Relaxed point defects in Sm2CuLiO2Se2 (P-4m2)

Each is one defect in a periodic cell, named by the atoms that it adds and removes. Nearby atoms may have rearranged, and its site needn't be the most stable one. Unless it was free, the lattice is the bulk crystal's, which may come from another functional.

O in place of one Cu atom (Cu7Li8O17Se16Sm16, charge -3), loosely relaxed in r2SCAN:
64
Lattice="-7.9263 -7.9263 0 7.9263 -7.9263 0 0 -7.9263 8.7786" pbc="T T T"
O -1.918 -13.872 0.075
O -2.04 -5.945 0.068
O 1.989 -5.943 0.329
Sm -3.989 -9.918 1.101
Sm 0.028 -9.892 1.094
Sm 3.936 -9.894 1.092
Sm 0.028 -1.992 1.102
Sm 0.045 -13.871 1.183
Sm -4.005 -5.944 1.177
Sm -0.049 -5.945 1.231
Sm 4.019 -5.946 1.235
Se -2.02 -15.94 2.82
Se 1.98 -15.862 2.825
Se 1.981 -11.87 2.814
Se -2.015 -11.81 2.821
Se 5.971 -11.823 2.821
Se -1.952 -7.996 2.819
Se -5.953 -11.815 2.864
Se 1.976 -8 2.864
Cu -2.261 -13.873 4.084
Cu -1.718 -5.946 4.127
Cu 1.969 -5.943 4.209
Li 0.018 -19.771 4.401
Cu -1.995 -17.843 4.437
Cu 1.97 -17.781 4.407
Li 0.058 -15.707 4.426
Li 3.917 -15.714 4.414
Li 0.074 -12.045 4.435
Li 3.907 -12.032 4.418
Li -3.991 -11.843 4.401
Cu 1.972 -9.959 4.406
Cu -1.99 -9.905 4.436
Li 0.02 -7.971 4.403
Li 3.934 -7.974 4.405
Se -0.678 -13.876 5.811
Se 4.592 -13.872 5.827
Se -0.009 -17.797 5.901
Se -4.144 -13.869 5.861
Se -3.975 -9.867 5.9
Se -0.004 -9.943 5.906
Se 3.95 -9.949 5.906
Se 0.157 -5.942 5.869
O 1.957 -13.858 6.407
Sm -1.962 -19.856 7.619
Sm 1.98 -19.803 7.589
Sm -5.947 -15.862 7.588
Sm -1.994 -15.814 7.614
Sm 5.963 -15.814 7.617
Sm 1.985 -15.629 7.596
Sm 1.986 -12.1 7.605
Sm -1.99 -11.931 7.613
O -1.982 -17.833 8.739
O 1.982 -17.843 8.736
O -1.98 -9.911 8.738
O 1.982 -9.893 8.742
O 0.019 -19.833 8.765
O -7.907 -15.834 8.764
O -3.985 -15.834 8.758
O -0.027 -15.802 8.766
O 3.991 -15.801 8.767
O -5.944 -13.87 8.768
O -3.982 -11.907 8.756
O -0.027 -11.935 8.771
O 3.993 -11.937 8.773

O in place of one Cu atom (Cu7Li8O17Se16Sm16, charge -2, atomic moments summing to 0.8 μB), loosely relaxed in r2SCAN:
64
Lattice="-7.9263 -7.9263 0 7.9263 -7.9263 0 0 -7.9263 8.7786" pbc="T T T"
O -1.926 -13.837 0.038
O -2.006 -5.911 0.012
O 1.986 -5.907 0.203
Sm 0.051 -13.818 1.141
Sm -3.954 -9.893 1.094
Sm 0.038 -9.873 1.092
Sm 3.957 -9.879 1.126
Sm 0.031 -1.981 1.101
Sm -3.968 -5.884 1.151
Sm -0.025 -5.898 1.182
Sm 4.01 -5.917 1.199
Se -1.999 -15.879 2.814
Se 1.953 -11.852 2.808
Se -5.919 -11.791 2.845
Se -2.021 -11.812 2.805
Se 6.008 -11.791 2.768
Se -1.901 -7.987 2.786
Se 2.005 -7.953 2.848
Se 2.027 -15.775 2.897
Cu -1.671 -5.895 4.018
Cu -2.151 -13.847 4.187
Cu 1.997 -5.914 4.239
Li -0.046 -11.867 4.342
Li 0.025 -19.726 4.353
Cu 1.998 -17.763 4.41
Li -0.043 -15.793 4.372
Li -3.971 -11.826 4.383
Cu 2.042 -9.974 4.414
Cu -1.963 -9.896 4.412
Cu 5.889 -9.943 4.411
Li 0.058 -7.958 4.376
Li 3.958 -7.958 4.398
Li -3.83 -7.901 4.372
Li 2.181 -13.7 4.507
Se 4.628 -13.866 5.737
Se -0.394 -13.825 5.818
Se 0.109 -5.915 5.833
Se 0.003 -17.78 5.881
Se -4.052 -13.84 5.857
Se -3.942 -9.862 5.9
Se 0.012 -9.899 5.899
Se 3.967 -9.899 5.923
O 2.341 -13.85 6.294
Sm -1.962 -19.801 7.581
Sm 2 -19.776 7.571
Sm -5.918 -15.839 7.592
Sm -1.985 -15.802 7.588
Sm 5.982 -15.803 7.624
Sm 1.995 -15.676 7.608
Sm 2.014 -11.993 7.582
Sm -1.971 -11.877 7.596
O 0.026 -19.79 8.72
O -1.967 -17.801 8.728
O 2.004 -17.808 8.726
O -0.006 -15.787 8.742
O -5.924 -13.835 8.743
O -3.966 -11.86 8.74
O 0.011 -11.887 8.724
O 3.992 -11.906 8.739
O -1.969 -9.883 8.748
O -5.919 -17.799 8.751
O -7.887 -15.812 8.773
O -3.961 -15.802 8.772
O 3.987 -15.786 8.753

Se in place of one Li atom (Cu8Li7O16Se17Sm16, charge +1), loosely relaxed in r2SCAN:
64
Lattice="-7.9263 -7.9263 0 7.9263 -7.9263 0 0 -7.9263 8.7786" pbc="T T T"
O -1.974 -13.879 0.029
O -3.956 -11.867 0.005
O 0.019 -11.895 0
O -5.933 -9.896 0.001
O -1.978 -9.911 0.021
O 5.951 -9.899 0.03
O -3.985 -7.925 0.01
O 3.96 -7.925 0.015
O -5.932 -5.955 0.002
O -1.98 -5.94 0.018
O -3.955 -3.983 0.005
Sm 0.027 -9.896 1.122
Sm 3.932 -9.938 1.14
Sm 0.023 -5.956 1.121
Sm 3.933 -5.911 1.137
Sm 0.031 -13.873 1.158
Sm -3.97 -9.889 1.193
Sm -3.971 -5.962 1.194
Sm 0.031 -1.979 1.158
Se -2.094 -15.855 2.754
Se -5.912 -11.922 2.833
Se -1.978 -11.866 2.848
Se 2.016 -11.856 2.835
Se 5.947 -11.912 2.849
Se 1.999 -15.853 2.877
Se -1.955 -7.927 2.852
Se 1.985 -7.921 2.85
Cu -1.985 -13.774 4.323
Cu 2.024 -13.844 4.327
Li 0.035 -11.737 4.264
Cu 5.948 -10.009 4.333
Cu -5.909 -9.934 4.333
Li 0.035 -4.11 4.267
Cu -5.926 -13.89 4.398
Li -3.966 -11.865 4.392
Li 3.961 -11.911 4.395
Cu -1.98 -9.878 4.406
Cu 2.003 -9.884 4.397
Li -3.956 -7.927 4.374
Li 0.014 -7.925 4.376
Li 3.927 -7.925 4.416
Cu -1.981 -5.973 4.405
Se -0.742 -15.847 4.981
Se 0.073 -18.111 5.883
Se 3.974 -13.874 5.908
Se -3.937 -13.849 5.892
Se 0.076 -13.587 5.88
Se -3.95 -9.905 5.908
Se 0.017 -9.892 5.907
Se 3.988 -9.922 5.894
Se 0.014 -5.957 5.908
Sm 2.017 -19.854 7.628
Sm -5.946 -15.851 7.616
Sm 2.039 -15.85 7.591
Sm 5.956 -15.852 7.634
Sm 2.018 -11.851 7.627
Sm -1.973 -19.833 7.653
Sm -2.026 -15.852 7.674
Sm -1.971 -11.87 7.651
O 1.995 -17.834 8.726
O 0.021 -15.852 8.701
O 1.993 -13.869 8.728
O -7.918 -15.852 8.776
O 0.019 -11.882 8.778

Se in place of one Li atom (Cu8Li7O16Se17Sm16, charge +3), loosely relaxed in r2SCAN:
64
Lattice="-7.9263 -7.9263 0 7.9263 -7.9263 0 0 -7.9263 8.7786" pbc="T T T"
O 0.001 -15.851 0.034
O -5.923 -9.906 0.014
O 5.926 -9.907 0.015
O -3.976 -7.926 0.048
O -5.923 -5.944 0.014
O 5.925 -5.942 0.015
O 3.973 -7.924 0.072
Sm 0.003 -13.811 1.094
Sm 0.003 -9.905 1.13
Sm 0.002 -5.946 1.129
Sm 0.004 -2.04 1.094
Sm -3.919 -9.937 1.154
Sm 3.922 -9.946 1.156
Sm -3.917 -5.915 1.151
Sm 3.92 -5.903 1.156
Se -2.085 -15.852 2.793
Se 2.088 -15.854 2.818
Se -5.955 -11.85 2.875
Se -1.97 -11.923 2.878
Se 1.97 -11.929 2.875
Se 5.954 -11.857 2.876
Se -1.992 -7.925 2.868
Se 1.984 -7.923 2.862
Li 0.001 -11.804 4.346
Li 0 -4.048 4.346
Cu -1.934 -17.787 4.387
Cu 1.921 -17.784 4.4
Se -0.022 -15.849 4.356
Cu -5.945 -13.866 4.395
Cu -1.936 -13.917 4.387
Cu 1.926 -13.917 4.4
Cu 5.931 -13.867 4.399
Li -3.964 -11.886 4.384
Li 3.962 -11.889 4.384
Cu -1.996 -9.91 4.4
Cu 1.981 -9.909 4.394
Li -3.878 -7.925 4.448
Li -0.001 -7.926 4.392
Li 3.875 -7.924 4.439
Se -3.928 -13.875 5.888
Se 3.922 -13.874 5.898
Se -4.006 -9.899 5.897
Se -0.004 -9.909 5.911
Se 3.998 -9.898 5.887
Se -0.005 -5.945 5.911
Se -0.009 -17.932 5.964
Se -0.007 -13.773 5.963
Sm -2.009 -19.856 7.612
Sm 2.018 -19.86 7.609
Sm -5.944 -15.852 7.641
Sm -2.008 -11.846 7.614
Sm 2.016 -11.842 7.61
Sm -2.025 -15.853 7.678
Sm 2.042 -15.853 7.681
Sm 5.951 -15.851 7.653
O 0.003 -19.802 8.71
O 0.005 -15.852 8.745
O 0.002 -11.902 8.711
O -1.976 -17.855 8.758
O 1.983 -17.858 8.756
O -1.975 -13.85 8.756
O 1.982 -13.846 8.754
O -3.961 -11.892 8.77
O 3.965 -11.884 8.77

Se in place of one Li atom (Cu8Li7O16Se17Sm16, charge -1), relaxed in r2SCAN:
64
Lattice="-7.9263 -7.9263 0 7.9263 -7.9263 0 0 -7.9263 8.7786" pbc="T T T"
O -1.955 -13.908 0.035
O 1.972 -13.912 0.041
O -3.898 -11.898 0.033
O -5.907 -9.895 0.005
O 0.036 -3.973 0.014
O 0.015 -0.031 0.007
O -0.003 -11.944 0.085
O 2.044 -5.957 0.055
Sm 3.95 -9.99 1.099
Sm -3.911 -9.864 1.142
Sm -3.929 -5.999 1.138
Sm 0.009 -13.947 1.249
Sm 0.011 -9.908 1.162
Sm 0.026 -5.963 1.156
Sm 3.989 -5.984 1.184
Sm 0.01 -2.014 1.166
Se 5.787 -8.271 2.586
Se 2.121 -15.899 2.796
Se 5.949 -11.982 2.842
Se -5.99 -11.875 2.828
Se -2.061 -11.736 2.845
Se 1.985 -11.908 2.875
Se -1.925 -7.954 2.86
Se 1.992 -7.96 2.861
Cu 2.123 -13.926 4.313
Cu 1.949 -5.945 4.286
Cu 1.888 -17.738 4.392
Li -3.887 -15.854 4.369
Se -0.785 -15.011 4.351
Cu -2.426 -13.415 4.419
Li -0.003 -11.965 4.405
Li 3.986 -11.917 4.387
Li -4.148 -11.712 4.388
Cu 5.978 -10.051 4.433
Cu 1.996 -9.927 4.397
Li 0.032 -7.955 4.39
Li -3.919 -7.94 4.38
Cu -1.947 -5.988 4.389
Li 0.005 -4 4.39
Cu -1.989 -9.878 4.505
Se 0.025 -17.948 5.949
Se 4.042 -13.883 5.922
Se -4.124 -13.804 5.939
Se -3.994 -9.866 5.941
Se 0.029 -9.912 5.914
Se 3.981 -9.917 5.894
Se 0.02 -5.99 5.911
Se 0.325 -13.693 6.198
Sm -1.896 -15.861 7.527
Sm -1.924 -19.851 7.636
Sm 1.942 -19.86 7.633
Sm -5.939 -15.86 7.615
Sm 2.017 -15.859 7.604
Sm 5.967 -15.877 7.623
Sm -1.937 -11.917 7.602
Sm 2.072 -11.875 7.67
O -1.935 -17.823 8.733
O -3.904 -15.852 8.683
O -1.945 -13.898 8.745
O -3.957 -11.951 8.739
O -1.967 -9.966 8.718
O 1.968 -17.867 8.766
O 0.032 -15.866 8.768
O 3.97 -15.885 8.76

Se in place of one Li atom (Cu8Li7O16Se17Sm16, charge -3), relaxed in r2SCAN:
64
Lattice="-7.9263 -7.9263 0 7.9263 -7.9263 0 0 -7.9263 8.7786" pbc="T T T"
O -3.93 -11.851 0.017
O -1.964 -9.918 0.045
O -3.984 -7.927 0.049
O -1.964 -5.936 0.043
O -3.93 -4.001 0.018
O 1.964 -13.924 0.106
O -0.014 -11.937 0.09
O -5.963 -9.853 0.107
O -0.015 -3.914 0.09
Sm 3.943 -9.853 1.021
Sm 3.943 -5.999 1.021
Sm 0.04 -9.912 1.145
Sm 0.038 -5.939 1.145
Sm -0.084 -13.933 1.196
Sm -3.962 -9.9 1.211
Sm -3.961 -5.954 1.21
Sm -0.085 -1.918 1.196
Se 5.718 -7.926 2.184
Se -5.901 -11.95 2.804
Se 2.026 -11.825 2.802
Se -1.957 -7.924 2.84
Se 2.017 -7.924 2.816
Se 1.958 -15.853 2.9
Se -1.965 -11.958 2.917
Se 5.962 -11.817 2.922
Li -3.536 -15.85 4.348
Cu 1.992 -13.86 4.319
Li 0.086 -11.733 4.329
Cu -5.937 -9.915 4.323
Cu 2.016 -9.847 4.349
Li 0.038 -7.924 4.323
Li 0.087 -4.116 4.332
Li -3.981 -11.922 4.39
Li 3.944 -11.854 4.389
Cu -1.963 -9.91 4.372
Li -3.964 -7.925 4.365
Cu 2.017 -6.001 4.35
Cu -1.962 -5.939 4.374
Cu -1.85 -18.092 4.777
Cu -1.847 -13.606 4.772
Se -1.109 -15.849 5.002
Se 3.998 -13.85 5.841
Se -3.926 -9.923 5.842
Se 0.026 -9.796 5.877
Se 0.027 -6.053 5.878
Se 0.298 -18.323 6.027
Se -4.072 -13.811 5.979
Se 0.299 -13.379 6.023
Se 3.852 -9.966 5.978
Sm 1.855 -15.851 7.415
Sm -1.938 -19.788 7.598
Sm -5.941 -15.852 7.642
Sm 5.931 -15.852 7.57
Sm -1.938 -11.917 7.597
Sm 1.992 -19.909 7.689
Sm -1.988 -15.853 7.664
Sm 1.992 -11.796 7.69
O 3.826 -15.852 8.487
O 5.94 -13.834 8.628
O -1.986 -9.944 8.628
O 1.949 -17.832 8.714
O 1.948 -13.872 8.715
O 0.001 -7.925 8.72
O 0.008 -15.852 8.752

Se in place of one Li atom (Cu8Li7O16Se17Sm16, charge -2, atomic moments summing to 0.7 μB), loosely relaxed in r2SCAN:
64
Lattice="-7.9263 -7.9263 0 7.9263 -7.9263 0 0 -7.9263 8.7786" pbc="T T T"
O -3.949 -11.864 0.008
O -3.95 -3.988 0.008
O 1.96 -13.908 0.08
O -0.016 -11.932 0.068
O -5.967 -9.87 0.079
O -1.979 -9.93 0.062
O -4.017 -7.926 0.075
O -1.979 -5.923 0.06
O -0.016 -3.919 0.068
Sm 3.932 -9.84 1.031
Sm 3.931 -6.011 1.032
Sm -0.077 -13.93 1.188
Sm -3.985 -9.914 1.223
Sm 0.034 -9.916 1.152
Sm -3.984 -5.939 1.221
Sm 0.033 -5.934 1.152
Sm -0.077 -1.921 1.188
Se 5.729 -7.93 2.332
Se -5.891 -11.97 2.797
Se 2.036 -11.806 2.797
Se -1.97 -7.923 2.846
Se 2.014 -7.925 2.813
Se 1.947 -15.853 2.902
Se -1.964 -11.946 2.907
Se 5.964 -11.833 2.907
Cu 2.004 -13.829 4.292
Li 0.083 -11.677 4.279
Cu -5.92 -9.947 4.295
Li 0.036 -7.925 4.315
Li 0.084 -4.174 4.281
Li -3.54 -15.85 4.398
Li -3.972 -11.927 4.382
Li 3.955 -11.848 4.382
Cu -1.968 -9.899 4.375
Cu 2.031 -9.831 4.367
Li -3.977 -7.924 4.364
Cu 2.031 -6.018 4.365
Cu -1.969 -5.95 4.379
Cu -1.829 -18.034 4.717
Cu -1.831 -13.666 4.719
Se -0.877 -15.849 5.171
Se 3.983 -13.844 5.843
Se -3.938 -9.929 5.842
Se 0.248 -18.368 5.95
Se 0.247 -13.333 5.949
Se 0.031 -9.795 5.88
Se 0.032 -6.056 5.88
Se -4.013 -13.843 5.951
Se 3.916 -9.931 5.951
Sm 1.842 -15.851 7.426
Sm 5.932 -15.852 7.546
Sm -1.955 -19.806 7.614
Sm -5.954 -15.852 7.64
Sm -1.956 -11.898 7.613
Sm 1.986 -19.895 7.672
Sm -2.023 -15.853 7.746
Sm 1.987 -11.809 7.672
O 3.841 -15.851 8.513
O 1.938 -17.827 8.695
O 1.937 -13.876 8.697
O 5.934 -13.857 8.656
O -1.992 -9.921 8.656
O -0.013 -7.925 8.728
O 0 -15.852 8.77

Se in place of one Sm atom (Cu8Li8O16Se17Sm15, charge +1), loosely relaxed in r2SCAN:
64
Lattice="-7.9263 -7.9263 0 7.9263 -7.9263 0 0 -7.9263 8.7786" pbc="T T T"
O -5.97 -9.875 0.001
O -1.94 -9.935 0.001
O -3.994 -7.893 0.001
O -3.992 -3.993 0.001
O -1.943 -1.949 0.001
O 0.001 -7.938 0.06
O -1.987 -5.945 0.065
O 1.996 -5.944 0.064
O 0.003 -3.95 0.063
Se -0.002 -13.866 0.637
Sm -3.952 -9.911 1.175
Sm 0.003 -9.931 1.22
Sm 3.971 -9.903 1.177
Sm -3.978 -5.942 1.215
Sm 0.005 -5.944 1.228
Sm 3.984 -5.942 1.219
Sm 0.003 -1.952 1.213
Se -2.011 -15.869 2.889
Se 2.022 -15.894 2.879
Se -5.941 -11.873 2.869
Se -2.009 -11.877 2.886
Se 2.022 -11.851 2.876
Se 5.942 -11.875 2.866
Se -1.988 -7.942 2.866
Se 1.99 -7.938 2.869
Li 0.008 -15.813 4.343
Li 0.008 -11.931 4.341
Li -0.001 -19.796 4.382
Cu -1.993 -17.815 4.399
Cu 1.988 -17.821 4.419
Cu -2.014 -13.873 4.409
Cu 2.006 -13.872 4.359
Li -3.964 -11.878 4.399
Li 3.963 -11.874 4.396
Cu -1.992 -9.928 4.395
Cu 1.988 -9.921 4.415
Li -3.963 -7.942 4.4
Li -0.001 -7.944 4.381
Li 3.961 -7.937 4.405
Cu -1.988 -5.944 4.364
Cu 1.972 -5.943 4.371
Se -0.003 -17.834 5.934
Se -3.999 -13.867 5.939
Se 0.008 -13.872 5.929
Se 3.986 -13.869 5.93
Se -0.004 -9.91 5.93
Se -0.007 -5.94 5.86
Se -3.96 -9.909 5.95
Se 3.965 -9.91 5.951
Sm -2.026 -19.76 7.534
Sm 2.042 -19.768 7.53
Sm -5.887 -15.9 7.528
Sm 5.907 -15.901 7.534
Sm -1.957 -15.829 7.659
Sm 1.965 -15.829 7.659
Sm -1.953 -11.909 7.663
Sm 1.964 -11.907 7.659
O 0.007 -23.563 8.754
O -1.772 -21.793 8.752
O 1.774 -21.796 8.76
O 0.004 -20.023 8.752
O 1.954 -17.863 8.778
O 3.999 -15.816 8.774
O 3.996 -11.922 8.775

Se in place of one Sm atom (Cu8Li8O16Se17Sm15, charge -1), loosely relaxed in r2SCAN:
64
Lattice="-7.9263 -7.9263 0 7.9263 -7.9263 0 0 -7.9263 8.7786" pbc="T T T"
O 3.971 -11.883 0.012
O -5.943 -9.914 0.017
O -1.978 -9.906 0.009
O 1.981 -9.902 0.014
O 5.946 -9.909 0.009
O -3.954 -7.93 0.012
O 0.001 -7.929 0.038
O 3.963 -7.915 0.006
O -1.984 -5.945 0.039
O 1.988 -5.944 0.045
O 0.001 -3.961 0.039
O 3.963 -3.971 0.007
Se -0.027 -13.864 0.306
Sm -3.96 -9.908 1.192
Sm -0.001 -9.931 1.208
Sm 3.966 -9.904 1.192
Sm -3.982 -5.944 1.213
Sm -0.002 -5.945 1.2
Sm 3.99 -5.945 1.217
Sm -0.002 -1.958 1.206
Se -2.038 -15.887 2.886
Se 2.03 -15.899 2.878
Se -5.948 -11.878 2.87
Se -2.039 -11.855 2.885
Se 5.937 -11.867 2.867
Se 2.031 -11.844 2.876
Se -1.99 -7.952 2.865
Se 1.974 -7.941 2.869
Li -0.002 -15.791 4.296
Cu 2.025 -13.871 4.342
Li -0.001 -11.951 4.297
Cu -1.984 -5.945 4.303
Cu 1.96 -5.945 4.347
Li -0.008 -19.782 4.38
Cu -2.011 -17.801 4.414
Cu 1.993 -17.807 4.41
Cu -2.037 -13.871 4.372
Li -3.978 -11.871 4.405
Li 3.963 -11.867 4.402
Cu -2.01 -9.942 4.415
Cu 1.993 -9.937 4.408
Li -0.009 -7.96 4.379
Li -3.963 -7.949 4.402
Li 3.947 -7.944 4.404
Se -0.031 -5.945 5.787
Se -0.008 -17.806 5.903
Se -3.986 -13.87 5.907
Se -0.002 -13.872 5.899
Se 3.965 -13.87 5.903
Se -0.006 -9.932 5.904
Se -3.973 -9.909 5.962
Se 3.952 -9.903 5.961
Sm -2.012 -19.77 7.594
Sm 2.022 -19.79 7.617
Sm -5.908 -15.876 7.623
Sm 5.918 -15.896 7.596
Sm 1.971 -15.843 7.647
Sm 1.97 -11.896 7.649
Sm -1.966 -15.841 7.651
Sm -1.965 -11.899 7.654
O 5.894 -13.868 8.748
O -0.009 -7.998 8.749
O -0.009 -19.75 8.751
O -5.852 -13.868 8.751

Se in place of one Sm atom (Cu8Li8O16Se17Sm15, charge -3, atomic moments summing to 1.5 μB), loosely relaxed in r2SCAN:
64
Lattice="-7.9263 -7.9263 0 7.9263 -7.9263 0 0 -7.9263 8.7786" pbc="T T T"
O 0.001 -7.922 0.041
O 0.002 -3.966 0.04
O -1.993 -5.944 0.059
O 2.002 -5.946 0.055
Sm 0.004 -9.968 1.127
Sm -3.96 -9.911 1.117
Sm 3.969 -9.903 1.114
Sm -4.037 -5.943 1.121
Sm 4.054 -5.943 1.11
Sm 0.005 -1.918 1.123
Sm 0.006 -5.943 1.186
Se 0.026 -13.867 2.421
Se -2.121 -16.082 2.848
Se 2.125 -16.101 2.84
Se -2.121 -11.656 2.846
Se 2.125 -11.635 2.843
Se -5.952 -11.919 2.894
Se 5.956 -11.923 2.905
Se -1.971 -7.892 2.904
Se 1.975 -7.9 2.892
Cu -1.957 -13.868 3.996
Cu 1.966 -13.869 3.965
Li -0.004 -15.749 4.295
Li 0.006 -11.992 4.296
Li 0.005 -19.807 4.395
Cu -5.908 -13.871 4.433
Li -3.978 -11.845 4.409
Li 3.979 -11.832 4.405
Li -3.953 -7.981 4.405
Li 3.948 -7.974 4.408
Li 0.005 -7.933 4.393
Cu 5.896 -13.873 4.468
Cu -5.925 -9.971 4.462
Cu 5.918 -9.968 4.463
Cu -2.01 -9.847 4.465
Cu 2 -9.837 4.472
Se -3.807 -13.871 5.786
Se 3.768 -13.87 5.767
Se -0.002 -17.778 5.868
Se -0.003 -9.96 5.869
Se 0.004 -5.944 5.882
Se -0.024 -13.87 6.046
Se -3.966 -9.91 5.973
Se 3.962 -9.904 5.974
Sm -1.921 -19.837 7.623
Sm 1.94 -19.844 7.633
Sm -5.986 -15.82 7.633
Sm -1.965 -15.829 7.641
Sm 1.976 -15.835 7.642
Sm 6.004 -15.829 7.623
Sm -1.965 -11.911 7.642
Sm 1.976 -11.909 7.643
O 0.004 -19.654 8.628
O -5.774 -13.87 8.587
O 5.781 -13.869 8.557
O 0.005 -8.084 8.626
O -1.986 -17.803 8.76
O 1.997 -17.803 8.761
O -3.942 -15.859 8.766
O 3.953 -15.858 8.758
O -3.943 -11.88 8.766
O 3.954 -11.882 8.757
O -1.985 -9.937 8.759
O 1.998 -9.938 8.757

Se in place of one Sm atom (Cu8Li8O16Se17Sm15, charge -5), loosely relaxed in r2SCAN:
64
Lattice="-7.9263 -7.9263 0 7.9263 -7.9263 0 0 -7.9263 8.7786" pbc="T T T"
O 0.006 -7.927 0.09
O -1.991 -5.944 0.093
O 2.043 -5.944 0.144
O 0.007 -3.961 0.09
Sm -0.007 -10.004 1.136
Sm -3.949 -9.892 1.078
Sm 3.979 -9.92 1.078
Sm -4.065 -5.941 1.12
Sm 4.15 -5.942 1.147
Sm -0.006 -1.882 1.138
Sm 0.012 -5.944 1.234
Se -0.132 -13.869 2.586
Se 2.223 -11.561 2.796
Se -2.236 -11.431 2.84
Se 5.688 -8.385 2.839
Se -5.701 -8.252 2.798
Se 5.984 -11.982 2.922
Se -5.968 -11.933 2.902
Se 1.959 -7.885 2.901
Se -1.942 -7.83 2.923
Cu 1.954 -13.872 3.877
Cu -2.028 -13.871 4.043
Li -0.025 -15.707 4.159
Li -0.022 -12.035 4.158
Li 0.016 -19.805 4.401
Cu -5.897 -13.871 4.425
Li -3.984 -11.797 4.399
Li 3.972 -11.837 4.387
Li -3.953 -7.978 4.388
Li 3.941 -8.018 4.401
Li 0.017 -7.935 4.401
Cu 5.896 -13.869 4.525
Cu 5.902 -10.054 4.546
Cu -5.923 -9.978 4.467
Cu -2.022 -9.759 4.544
Cu 2.003 -9.835 4.468
Se -3.77 -13.869 5.747
Se 3.745 -13.87 5.756
Se 0.01 -17.759 5.862
Se 0.012 -9.981 5.863
Se 0.032 -5.944 5.897
Se -3.988 -9.889 6.01
Se 3.935 -9.926 6.012
Se 0.035 -13.865 6.188
Sm -1.929 -19.823 7.598
Sm 1.937 -19.833 7.62
Sm -5.988 -15.833 7.619
Sm -1.932 -15.803 7.637
Sm 5.996 -15.843 7.596
Sm -1.932 -11.938 7.639
Sm 1.978 -15.801 7.673
Sm 1.979 -11.94 7.673
O -5.776 -13.869 8.547
O 5.786 -13.87 8.494
O -0.002 -19.656 8.595
O -0.002 -8.083 8.593
O -1.965 -17.784 8.714
O 1.98 -17.798 8.74
O -3.932 -15.833 8.729
O -3.931 -11.904 8.728
O -1.963 -9.956 8.713
O 1.979 -9.942 8.74
O 3.97 -15.841 8.762
O 3.971 -11.897 8.761

Se in place of one Sm atom (Cu8Li8O16Se17Sm15, charge -2, atomic moments summing to 0.7 μB), loosely relaxed in r2SCAN:
64
Lattice="-7.9263 -7.9263 0 7.9263 -7.9263 0 0 -7.9263 8.7786" pbc="T T T"
O 1.997 -9.888 0.006
O 0.007 -7.922 0.029
O 3.961 -7.941 0.008
O -1.987 -5.94 0.041
O 2.007 -5.945 0.039
O -3.947 -3.957 0
O 0.006 -3.965 0.022
O -1.989 -2.008 0.001
Sm -0.019 -9.964 1.126
Sm -3.955 -9.905 1.106
Sm 3.964 -9.92 1.115
Sm -4.027 -5.964 1.116
Sm 4.045 -5.921 1.101
Sm 0.031 -1.93 1.112
Sm 0.009 -5.943 1.166
Se -0.112 -13.974 2.487
Se 2.141 -16.09 2.849
Se -1.969 -15.928 2.826
Se 1.979 -11.812 2.795
Se -5.959 -11.925 2.88
Se 5.925 -11.854 2.892
Se -2.128 -11.639 2.871
Se -1.952 -7.866 2.901
Se 2.024 -7.942 2.873
Cu 1.942 -13.916 4.049
Cu -1.97 -13.8 4.181
Li -0.045 -11.955 4.342
Cu -1.972 -17.843 4.432
Li -3.947 -15.849 4.39
Li 0.078 -15.794 4.384
Cu -5.917 -13.885 4.397
Cu 5.903 -13.843 4.45
Li -7.923 -11.881 4.38
Li 3.922 -11.864 4.365
Li -4 -11.83 4.414
Cu 1.979 -9.917 4.373
Li -3.932 -7.972 4.411
Li 0.031 -7.93 4.381
Cu -5.923 -9.973 4.456
Cu -2 -9.819 4.479
Se -3.837 -13.858 5.811
Se 3.798 -13.865 5.783
Se 0.005 -17.798 5.876
Se 0.022 -9.948 5.863
Se 3.965 -9.893 5.878
Se 0.011 -5.94 5.867
Se 0.002 -13.866 6.031
Se -3.966 -9.904 5.975
Sm -1.922 -19.843 7.617
Sm -5.991 -15.818 7.628
Sm -1.961 -15.83 7.633
Sm 6.003 -15.828 7.629
Sm -1.975 -11.895 7.644
Sm 1.981 -11.904 7.626
Sm 1.927 -19.857 7.651
Sm 1.995 -15.849 7.65
O -0.007 -19.664 8.646
O -5.786 -13.879 8.614
O 5.779 -13.87 8.563
O 0.005 -8.086 8.63
O -1.99 -17.8 8.743
O -3.938 -15.863 8.746
O 3.955 -11.871 8.741
O 2.009 -9.936 8.742
